Relaxed structures from a DFT study of the C11b WSi2(110) / 7.1 F atoms per nm² / C11b WSi2(110) junction

They can include metastable forms and reference structures, such as a clean host or a free molecule. Learned potentials proposed many of the starting structures, and made any amorphous part.

One of the parted halves (4 F, 44 Si and 22 W atoms), relaxed in r2SCAN with the first 24 atoms held:
70
Lattice="9.0292 0 0 4.4599 7.8509 0 0 0 37" pbc="T T F"
Si 2.257 1.313 26.912
Si 6.771 1.313 26.912
Si 4.485 2.61 26.912
Si 8.999 2.61 26.912
W 6.743 3.924 26.912
W 11.258 3.924 26.912
Si 4.487 5.239 26.912
Si 9.001 5.239 26.912
Si 6.715 6.535 26.912
Si 11.229 6.535 26.912
W 8.973 7.85 26.912
W 13.488 7.85 26.912
Si 1.112 0.647 29.183
Si 5.627 0.647 29.183
W 3.371 1.962 29.183
W 7.885 1.962 29.183
Si 5.629 3.276 29.183
Si 10.144 3.276 29.183
Si 3.342 4.573 29.183
Si 7.857 4.573 29.183
W 5.601 5.887 29.183
W 10.115 5.887 29.183
Si 7.859 7.202 29.183
Si 12.374 7.202 29.183
F 9.232 7.736 16
F 6.403 4.353 16.101
F 5.459 6.907 16.618
F 1.84 2.198 16.788
W 6.785 4.128 17.914
W 8.969 7.807 17.854
Si 2.467 1.339 17.974
Si 6.343 6.818 17.961
Si 8.924 5.277 18.087
Si 6.284 1.76 18.154
Si 1.026 0.633 19.819
Si 5.513 3.353 20.009
Si 5.66 0.565 20.093
W 7.889 1.969 20.124
Si 10.178 3.28 20.109
Si 3.308 4.577 20.06
Si 7.889 4.563 20.142
Si 7.816 7.194 20.125
Si 12.405 7.184 20.08
W 3.362 1.963 20.165
W 5.607 5.871 20.182
W 10.112 5.881 20.173
Si 2.235 1.301 22.312
Si 6.771 1.317 22.338
Si 4.496 2.609 22.371
Si 9.007 2.604 22.358
W 2.228 3.923 22.406
W 6.737 3.914 22.389
Si 4.467 5.23 22.366
Si 9.002 5.235 22.368
Si 6.702 6.545 22.372
Si 11.247 6.542 22.378
W 8.972 7.847 22.395
W 13.472 7.849 22.412
Si 1.118 0.653 24.64
Si 5.632 0.652 24.635
Si 5.624 3.272 24.641
Si 10.14 3.27 24.64
Si 3.346 4.575 24.645
Si 7.86 4.576 24.635
Si 7.853 7.201 24.638
Si 12.373 7.201 24.632
W 3.368 1.96 24.653
W 7.885 1.968 24.651
W 5.603 5.884 24.66
W 10.114 5.888 24.659

One of the parted halves (4 F, 44 Si and 22 W atoms), relaxed in r2SCAN with the first 24 atoms held:
70
Lattice="9.0292 0 0 4.4599 7.8509 0 0 0 37" pbc="T T F"
Si 1.114 0.648 6.5
Si 5.629 0.648 6.5
W 3.372 1.963 6.5
W 7.887 1.963 6.5
Si 5.631 3.277 6.5
Si 10.145 3.277 6.5
Si 3.344 4.574 6.5
Si 7.858 4.574 6.5
W 5.602 5.888 6.5
W 10.117 5.888 6.5
Si 7.861 7.203 6.5
Si 12.375 7.203 6.5
W 0 0 8.771
W 4.515 0 8.771
Si 2.258 1.314 8.771
Si 6.773 1.314 8.771
Si 4.486 2.611 8.771
Si 9.001 2.611 8.771
W 2.23 3.925 8.771
W 6.745 3.925 8.771
Si 4.488 5.24 8.771
Si 9.003 5.24 8.771
Si 6.716 6.536 8.771
Si 11.231 6.536 8.771
Si 1.118 0.652 11.033
W 3.373 1.962 11.022
W 7.884 1.966 11.032
Si 5.626 3.274 11.047
Si 10.142 3.274 11.04
Si 3.351 4.577 11.041
Si 7.863 4.579 11.043
W 5.604 5.886 11.029
W 10.118 5.887 11.026
Si 12.367 7.199 11.041
Si 5.633 0.65 11.052
Si 7.858 7.201 11.056
Si 2.24 1.306 13.316
Si 6.765 1.305 13.343
Si 4.487 2.604 13.323
Si 9.015 2.618 13.303
W 6.734 3.931 13.306
W 11.259 3.927 13.275
Si 4.473 5.236 13.324
Si 9.012 5.245 13.337
Si 6.714 6.544 13.327
Si 11.243 6.54 13.33
W 4.458 7.847 13.271
W 8.982 7.839 13.293
W 3.376 1.961 15.497
W 7.891 1.977 15.507
W 5.607 5.91 15.544
Si 1.067 0.675 15.61
Si 5.566 3.266 15.559
Si 10.19 3.274 15.577
Si 3.32 4.578 15.615
Si 7.896 4.553 15.567
W 10.11 5.883 15.56
Si 7.814 7.244 15.592
Si 12.411 7.218 15.589
Si 5.677 0.619 15.722
W 6.61 4.055 17.626
Si 8.827 5.129 17.709
Si 6.819 6.58 17.738
Si 6.85 1.536 17.764
W 9.04 7.734 17.889
Si 3.587 2.214 17.975
F 4.578 3.504 18.551
F 7.717 0.667 18.804
F 2.354 2.561 18.93
F 9.701 7.551 19.629

One of the parted halves (1 F, 40 Si and 20 W atoms), relaxed in r2SCAN with the first 24 atoms held:
61
Lattice="9.0292 0 0 4.4599 7.8509 0 0 0 37" pbc="T T F"
Si 2.257 1.313 26.912
Si 6.771 1.313 26.912
Si 4.485 2.61 26.912
Si 8.999 2.61 26.912
W 6.743 3.924 26.912
W 11.258 3.924 26.912
Si 4.487 5.239 26.912
Si 9.001 5.239 26.912
Si 6.715 6.535 26.912
Si 11.229 6.535 26.912
W 8.973 7.85 26.912
W 13.488 7.85 26.912
Si 1.112 0.647 29.183
Si 5.627 0.647 29.183
W 3.371 1.962 29.183
W 7.885 1.962 29.183
Si 5.629 3.276 29.183
Si 10.144 3.276 29.183
Si 3.342 4.573 29.183
Si 7.857 4.573 29.183
W 5.601 5.887 29.183
W 10.115 5.887 29.183
Si 7.859 7.202 29.183
Si 12.374 7.202 29.183
F 3.369 1.959 18.07
W 3.37 1.963 19.967
Si 1.056 0.617 20.112
Si 5.642 0.589 20.092
Si 5.682 3.31 20.113
Si 10.128 3.338 20.091
Si 3.296 4.617 20.09
Si 7.838 4.564 20.051
Si 7.903 7.16 20.092
Si 12.39 7.214 20.051
W 7.884 1.964 20.227
W 5.599 5.889 20.227
W 10.114 5.889 20.242
Si 2.263 1.319 22.335
Si 4.477 2.608 22.335
W 4.498 0.026 22.386
W 9.029 0.002 22.401
Si 6.771 1.313 22.363
Si 8.998 2.614 22.363
W 2.242 3.901 22.385
W 6.74 3.925 22.401
Si 4.484 5.242 22.363
Si 9 5.24 22.367
Si 6.715 6.536 22.363
Si 11.229 6.538 22.367
Si 1.122 0.654 24.64
Si 5.63 0.654 24.643
Si 5.619 3.272 24.64
Si 10.14 3.272 24.643
Si 3.348 4.574 24.643
Si 7.862 4.577 24.649
W 10.115 5.888 24.646
Si 7.853 7.202 24.643
Si 12.367 7.199 24.649
W 3.37 1.963 24.655
W 7.885 1.963 24.65
W 5.6 5.888 24.65

One of the parted halves (3 F, 44 Si and 22 W atoms), relaxed in r2SCAN with the first 24 atoms held:
69
Lattice="9.0292 0 0 4.4599 7.8509 0 0 0 37" pbc="T T F"
Si 1.114 0.648 6.5
Si 5.629 0.648 6.5
W 3.372 1.963 6.5
W 7.887 1.963 6.5
Si 5.631 3.277 6.5
Si 10.145 3.277 6.5
Si 3.344 4.574 6.5
Si 7.858 4.574 6.5
W 5.602 5.888 6.5
W 10.117 5.888 6.5
Si 7.861 7.203 6.5
Si 12.375 7.203 6.5
W 0 0 8.771
W 4.515 0 8.771
Si 2.258 1.314 8.771
Si 6.773 1.314 8.771
Si 4.486 2.611 8.771
Si 9.001 2.611 8.771
W 2.23 3.925 8.771
W 6.745 3.925 8.771
Si 4.488 5.24 8.771
Si 9.003 5.24 8.771
Si 6.716 6.536 8.771
Si 11.231 6.536 8.771
Si 1.118 0.651 11.033
Si 5.632 0.651 11.048
W 3.374 1.962 11.034
W 7.883 1.964 11.034
Si 5.626 3.273 11.045
Si 10.141 3.273 11.033
Si 3.35 4.577 11.037
Si 7.861 4.577 11.045
W 5.602 5.887 11.03
W 10.119 5.888 11.031
Si 12.369 7.2 11.038
Si 7.86 7.201 11.052
W 4.516 0 13.306
Si 2.245 1.307 13.313
Si 6.769 1.313 13.349
Si 4.482 2.605 13.339
Si 9.018 2.615 13.299
W 2.23 3.922 13.28
W 6.738 3.934 13.304
Si 4.471 5.233 13.315
Si 9.013 5.245 13.322
Si 6.713 6.539 13.32
Si 11.241 6.542 13.317
W 4.462 7.847 13.28
W 3.379 1.945 15.546
W 7.887 1.964 15.519
Si 7.915 4.55 15.546
W 5.599 5.892 15.544
W 10.112 5.889 15.55
Si 1.058 0.655 15.594
Si 5.564 3.3 15.587
Si 10.199 3.263 15.587
Si 3.304 4.574 15.601
Si 7.809 7.228 15.574
Si 12.412 7.203 15.585
Si 5.713 0.609 15.704
W 6.702 4.114 17.622
Si 4.539 2.441 17.722
Si 8.887 5.21 17.689
Si 6.776 6.611 17.701
Si 6.909 1.65 17.802
W 8.964 7.775 17.826
F 7.468 0.661 18.931
F 4.024 3.397 18.922
F 9.325 7.743 19.668

One of the parted halves (2 F, 40 Si and 20 W atoms), relaxed in r2SCAN with the first 24 atoms held:
62
Lattice="9.0292 0 0 4.4599 7.8509 0 0 0 37" pbc="T T F"
Si 2.257 1.313 26.912
Si 6.771 1.313 26.912
Si 4.485 2.61 26.912
Si 8.999 2.61 26.912
W 6.743 3.924 26.912
W 11.258 3.924 26.912
Si 4.487 5.239 26.912
Si 9.001 5.239 26.912
Si 6.715 6.535 26.912
Si 11.229 6.535 26.912
W 8.973 7.85 26.912
W 13.488 7.85 26.912
Si 1.112 0.647 29.183
Si 5.627 0.647 29.183
W 3.371 1.962 29.183
W 7.885 1.962 29.183
Si 5.629 3.276 29.183
Si 10.144 3.276 29.183
Si 3.342 4.573 29.183
Si 7.857 4.573 29.183
W 5.601 5.887 29.183
W 10.115 5.887 29.183
Si 7.859 7.202 29.183
Si 12.374 7.202 29.183
F 3.371 1.952 18.105
F 7.887 1.955 18.106
W 3.375 1.955 20.018
W 7.887 1.956 20.019
Si 1.1 0.582 20.118
Si 5.614 0.579 20.118
Si 5.647 3.333 20.119
Si 10.161 3.33 20.119
Si 3.308 4.603 20.078
Si 7.822 4.603 20.078
Si 7.9 7.158 20.08
Si 12.414 7.159 20.08
W 5.604 5.883 20.251
W 10.119 5.88 20.25
Si 2.265 1.31 22.34
Si 6.779 1.311 22.34
Si 4.482 2.602 22.34
Si 8.997 2.603 22.339
W 4.505 0.015 22.392
W 9.019 0.016 22.392
W 2.243 3.898 22.392
W 6.757 3.898 22.392
Si 4.488 5.233 22.375
Si 9.003 5.232 22.375
Si 6.719 6.532 22.375
Si 11.234 6.531 22.375
Si 1.12 0.653 24.642
Si 5.635 0.652 24.641
Si 5.624 3.266 24.641
Si 10.139 3.266 24.641
Si 3.35 4.57 24.65
Si 7.864 4.57 24.65
W 5.602 5.885 24.644
W 10.117 5.885 24.644
Si 7.855 7.199 24.65
W 3.373 1.959 24.654
W 7.887 1.959 24.654
Si 12.369 7.199 24.65

One of the parted halves (4 F, 44 Si and 22 W atoms), relaxed in r2SCAN with the first 24 atoms held:
70
Lattice="9.0292 0 0 4.4599 7.8509 0 0 0 37" pbc="T T F"
Si 1.114 0.648 6.5
Si 5.629 0.648 6.5
W 3.372 1.963 6.5
W 7.887 1.963 6.5
Si 5.631 3.277 6.5
Si 10.145 3.277 6.5
Si 3.344 4.574 6.5
Si 7.858 4.574 6.5
W 5.602 5.888 6.5
W 10.117 5.888 6.5
Si 7.861 7.203 6.5
Si 12.375 7.203 6.5
W 0 0 8.771
W 4.515 0 8.771
Si 2.258 1.314 8.771
Si 6.773 1.314 8.771
Si 4.486 2.611 8.771
Si 9.001 2.611 8.771
W 2.23 3.925 8.771
W 6.745 3.925 8.771
Si 4.488 5.24 8.771
Si 9.003 5.24 8.771
Si 6.716 6.536 8.771
Si 11.231 6.536 8.771
Si 1.119 0.65 11.035
Si 5.634 0.651 11.043
W 3.374 1.962 11.025
W 7.886 1.964 11.032
Si 5.632 3.274 11.049
Si 10.14 3.275 11.041
Si 3.346 4.577 11.037
Si 7.862 4.576 11.044
W 5.603 5.883 11.036
W 10.115 5.889 11.028
Si 7.855 7.197 11.048
Si 12.371 7.198 11.036
W 4.507 0.007 13.289
Si 2.234 1.311 13.305
Si 6.785 1.314 13.322
Si 4.481 2.616 13.317
Si 9.015 2.614 13.323
W 6.753 3.929 13.318
W 11.256 3.923 13.282
Si 4.486 5.236 13.312
Si 8.993 5.236 13.33
Si 6.716 6.532 13.343
Si 11.247 6.54 13.327
W 4.466 7.849 13.276
Si 5.664 0.624 15.546
W 7.881 1.938 15.547
W 3.372 1.985 15.515
Si 5.601 3.29 15.549
W 10.15 5.891 15.509
Si 1.083 0.648 15.618
Si 10.183 3.264 15.615
Si 3.311 4.592 15.567
W 5.614 5.881 15.553
Si 12.436 7.177 15.591
Si 7.841 7.297 15.572
Si 7.988 4.478 15.726
Si 7.225 6.112 17.51
Si 6.661 1.28 17.635
Si 4.48 2.749 17.599
W 4.466 0.14 17.83
W 6.661 3.778 17.845
Si 10.512 5.99 17.972
F 11.985 6.194 18.586
F 9.984 4.799 18.909
F 3.858 0.425 19.585
F 6.954 3.773 19.692

One of the parted halves (1 F, 40 Si and 20 W atoms), relaxed in r2SCAN with the first 24 atoms held:
61
Lattice="9.0292 0 0 4.4599 7.8509 0 0 0 37" pbc="T T F"
Si 2.257 1.313 26.912
Si 6.771 1.313 26.912
Si 4.485 2.61 26.912
Si 8.999 2.61 26.912
W 6.743 3.924 26.912
W 11.258 3.924 26.912
Si 4.487 5.239 26.912
Si 9.001 5.239 26.912
Si 6.715 6.535 26.912
Si 11.229 6.535 26.912
W 8.973 7.85 26.912
W 13.488 7.85 26.912
Si 1.112 0.647 29.183
Si 5.627 0.647 29.183
W 3.371 1.962 29.183
W 7.885 1.962 29.183
Si 5.629 3.276 29.183
Si 10.144 3.276 29.183
Si 3.342 4.573 29.183
Si 7.857 4.573 29.183
W 5.601 5.887 29.183
W 10.115 5.887 29.183
Si 7.859 7.202 29.183
Si 12.374 7.202 29.183
F 7.885 1.956 18.07
W 7.885 1.958 19.967
Si 1.128 0.584 20.091
Si 5.572 0.612 20.113
Si 5.615 3.333 20.093
Si 10.199 3.305 20.113
Si 3.325 4.558 20.051
Si 7.813 4.612 20.093
Si 7.878 7.209 20.051
Si 12.419 7.155 20.092
W 3.371 1.958 20.226
W 5.601 5.884 20.242
W 10.115 5.883 20.227
Si 6.778 1.314 22.336
Si 8.994 2.603 22.335
W 9.014 0.022 22.387
Si 2.258 1.308 22.363
Si 4.484 2.608 22.363
W 2.227 3.921 22.401
W 6.758 3.896 22.386
Si 4.486 5.235 22.367
Si 9 5.237 22.363
Si 6.716 6.533 22.368
Si 11.231 6.531 22.363
W 8.976 7.847 22.402
Si 1.116 0.651 24.643
Si 5.637 0.651 24.64
Si 5.626 3.269 24.643
Si 10.134 3.269 24.64
Si 3.349 4.575 24.649
Si 7.863 4.571 24.643
W 5.601 5.886 24.646
Si 7.853 7.197 24.649
Si 12.368 7.2 24.643
W 3.371 1.96 24.65
W 7.886 1.96 24.655
W 10.116 5.886 24.65

One of the parted halves (5 F, 44 Si and 22 W atoms), relaxed in r2SCAN with the first 24 atoms held:
71
Lattice="9.0292 0 0 4.4599 7.8509 0 0 0 37" pbc="T T F"
Si 1.114 0.648 6.5
Si 5.629 0.648 6.5
W 3.372 1.963 6.5
W 7.887 1.963 6.5
Si 5.631 3.277 6.5
Si 10.145 3.277 6.5
Si 3.344 4.574 6.5
Si 7.858 4.574 6.5
W 5.602 5.888 6.5
W 10.117 5.888 6.5
Si 7.861 7.203 6.5
Si 12.375 7.203 6.5
W 0 0 8.771
W 4.515 0 8.771
Si 2.258 1.314 8.771
Si 6.773 1.314 8.771
Si 4.486 2.611 8.771
Si 9.001 2.611 8.771
W 2.23 3.925 8.771
W 6.745 3.925 8.771
Si 4.488 5.24 8.771
Si 9.003 5.24 8.771
Si 6.716 6.536 8.771
Si 11.231 6.536 8.771
Si 1.119 0.649 11.035
Si 5.633 0.649 11.044
W 3.373 1.961 11.023
W 7.887 1.962 11.028
Si 5.63 3.273 11.044
Si 10.141 3.275 11.043
Si 3.348 4.579 11.042
Si 7.864 4.577 11.04
W 5.603 5.884 11.036
W 10.116 5.89 11.027
Si 12.37 7.197 11.041
Si 7.854 7.197 11.051
W 4.507 0.004 13.291
Si 2.231 1.312 13.306
Si 6.779 1.304 13.318
Si 4.479 2.616 13.306
Si 9.018 2.611 13.318
W 6.751 3.93 13.3
W 11.255 3.929 13.281
Si 4.489 5.235 13.337
Si 8.992 5.239 13.328
Si 6.717 6.53 13.346
Si 11.241 6.54 13.337
W 4.468 7.845 13.278
W 7.875 1.931 15.524
W 3.372 1.996 15.495
Si 5.623 3.249 15.504
W 10.124 5.884 15.526
Si 1.067 0.649 15.643
Si 5.682 0.623 15.588
Si 10.18 3.257 15.62
Si 7.982 4.428 15.646
Si 3.306 4.617 15.589
W 5.63 5.867 15.573
Si 12.442 7.183 15.59
Si 7.791 7.357 15.572
Si 7.611 5.994 17.437
Si 4.405 2.94 17.512
W 4.496 0.19 17.817
Si 6.836 1.24 17.782
W 6.626 3.792 17.768
Si 10.522 6.038 17.997
F 12.036 6.132 18.521
F 7.827 0.877 18.986
F 9.986 4.875 18.967
F 3.783 0.685 19.471
F 6.816 3.796 19.63

One of the parted halves (40 Si and 20 W atoms), relaxed in r2SCAN with the first 24 atoms held:
60
Lattice="9.0292 0 0 4.4599 7.8509 0 0 0 37" pbc="T T F"
Si 2.257 1.313 26.912
Si 6.771 1.313 26.912
Si 4.485 2.61 26.912
Si 8.999 2.61 26.912
W 6.743 3.924 26.912
W 11.258 3.924 26.912
Si 4.487 5.239 26.912
Si 9.001 5.239 26.912
Si 6.715 6.535 26.912
Si 11.229 6.535 26.912
W 8.973 7.85 26.912
W 13.488 7.85 26.912
Si 1.112 0.647 29.183
Si 5.627 0.647 29.183
W 3.371 1.962 29.183
W 7.885 1.962 29.183
Si 5.629 3.276 29.183
Si 10.144 3.276 29.183
Si 3.342 4.573 29.183
Si 7.857 4.573 29.183
W 5.601 5.887 29.183
W 10.115 5.887 29.183
Si 7.859 7.202 29.183
Si 12.374 7.202 29.183
Si 1.087 0.632 20.068
Si 5.602 0.632 20.067
Si 5.653 3.29 20.068
Si 10.167 3.29 20.067
Si 3.317 4.557 20.067
Si 7.832 4.558 20.068
Si 7.883 7.215 20.068
Si 12.398 7.215 20.068
W 3.369 1.961 20.222
W 7.884 1.961 20.222
W 5.6 5.887 20.222
W 10.114 5.887 20.222
Si 2.254 1.312 22.353
Si 6.769 1.312 22.353
Si 4.486 2.611 22.353
Si 9.001 2.611 22.353
W 6.742 3.924 22.406
W 11.257 3.924 22.405
Si 4.484 5.237 22.353
Si 8.999 5.237 22.353
Si 6.716 6.536 22.353
Si 11.231 6.536 22.353
W 8.973 7.849 22.405
W 13.487 7.85 22.406
Si 1.12 0.651 24.64
Si 5.634 0.651 24.64
Si 5.621 3.271 24.64
Si 10.136 3.271 24.64
Si 3.35 4.577 24.64
Si 7.864 4.577 24.64
Si 7.851 7.197 24.64
Si 12.366 7.197 24.64
W 3.371 1.961 24.656
W 7.885 1.961 24.656
W 5.601 5.887 24.656
W 10.115 5.887 24.656

One of the parted halves (1 F, 40 Si and 20 W atoms), relaxed in r2SCAN with the first 24 atoms held:
61
Lattice="9.0292 0 0 4.4599 7.8509 0 0 0 37" pbc="T T F"
Si 1.114 0.648 6.5
Si 5.629 0.648 6.5
W 3.372 1.963 6.5
W 7.887 1.963 6.5
Si 5.631 3.277 6.5
Si 10.145 3.277 6.5
Si 3.344 4.574 6.5
Si 7.858 4.574 6.5
W 5.602 5.888 6.5
W 10.117 5.888 6.5
Si 7.861 7.203 6.5
Si 12.375 7.203 6.5
W 0 0 8.771
W 4.515 0 8.771
Si 2.258 1.314 8.771
Si 6.773 1.314 8.771
Si 4.486 2.611 8.771
Si 9.001 2.611 8.771
W 2.23 3.925 8.771
W 6.745 3.925 8.771
Si 4.488 5.24 8.771
Si 9.003 5.24 8.771
Si 6.716 6.536 8.771
Si 11.231 6.536 8.771
Si 1.115 0.655 11.04
Si 5.636 0.655 11.043
W 3.37 1.964 11.033
W 7.885 1.964 11.028
Si 5.626 3.273 11.04
Si 10.134 3.273 11.043
Si 3.348 4.579 11.034
Si 7.863 4.575 11.04
W 5.6 5.89 11.037
W 10.115 5.89 11.033
Si 7.853 7.2 11.034
Si 12.367 7.204 11.04
W 4.512 0.003 13.282
W 9.011 0.028 13.297
Si 2.255 1.315 13.32
Si 6.775 1.321 13.347
Si 4.482 2.616 13.32
Si 8.991 2.61 13.347
W 6.755 3.903 13.297
W 11.253 3.927 13.282
Si 4.483 5.242 13.315
Si 8.998 5.244 13.32
Si 6.713 6.54 13.316
Si 11.228 6.538 13.32
W 5.598 5.891 15.441
W 3.367 1.966 15.456
W 10.112 5.892 15.456
Si 1.125 0.591 15.591
Si 5.569 0.62 15.57
Si 5.611 3.34 15.591
Si 10.196 3.313 15.57
Si 3.322 4.567 15.631
Si 7.809 4.62 15.59
Si 7.874 7.216 15.632
Si 12.416 7.163 15.591
W 7.882 1.967 15.714
F 7.884 1.966 17.611

One of the parted halves (4 F, 44 Si and 22 W atoms), relaxed in r2SCAN with the first 24 atoms held:
70
Lattice="9.0292 0 0 4.4599 7.8509 0 0 0 37" pbc="T T F"
Si 2.257 1.313 26.912
Si 6.771 1.313 26.912
Si 4.485 2.61 26.912
Si 8.999 2.61 26.912
W 6.743 3.924 26.912
W 11.258 3.924 26.912
Si 4.487 5.239 26.912
Si 9.001 5.239 26.912
Si 6.715 6.535 26.912
Si 11.229 6.535 26.912
W 8.973 7.85 26.912
W 13.488 7.85 26.912
Si 1.112 0.647 29.183
Si 5.627 0.647 29.183
W 3.371 1.962 29.183
W 7.885 1.962 29.183
Si 5.629 3.276 29.183
Si 10.144 3.276 29.183
Si 3.342 4.573 29.183
Si 7.857 4.573 29.183
W 5.601 5.887 29.183
W 10.115 5.887 29.183
Si 7.859 7.202 29.183
Si 12.374 7.202 29.183
F 4.302 0.065 16.032
F 6.545 3.981 16.031
F 3.818 3.333 16.804
F 6.042 7.253 16.803
W 6.805 3.92 17.892
W 9.032 7.846 17.892
Si 6.744 1.246 17.992
Si 4.487 2.493 17.987
Si 8.975 5.175 17.993
Si 6.716 6.417 17.987
Si 5.678 0.621 20.098
Si 1.071 0.653 20.088
W 7.878 1.96 20.134
Si 5.581 3.309 20.07
Si 10.2 3.259 20.08
Si 7.908 4.547 20.098
Si 3.301 4.579 20.089
W 10.108 5.885 20.136
Si 7.811 7.233 20.07
Si 12.429 7.184 20.08
W 3.377 1.945 20.156
W 5.607 5.871 20.157
W 4.514 0 22.384
Si 2.241 1.306 22.379
Si 6.776 1.317 22.35
Si 4.483 2.613 22.351
Si 9.011 2.615 22.368
W 6.744 3.925 22.384
W 11.256 3.924 22.398
Si 4.471 5.231 22.379
Si 9.005 5.242 22.351
Si 6.713 6.539 22.351
Si 11.241 6.54 22.368
W 13.486 7.849 22.398
Si 1.117 0.651 24.648
Si 5.629 0.651 24.634
W 7.885 1.962 24.649
Si 5.626 3.273 24.639
Si 10.138 3.273 24.646
Si 3.347 4.576 24.648
Si 7.859 4.577 24.634
W 10.115 5.887 24.649
Si 7.856 7.199 24.639
Si 12.368 7.198 24.646
W 3.371 1.963 24.651
W 5.601 5.889 24.651
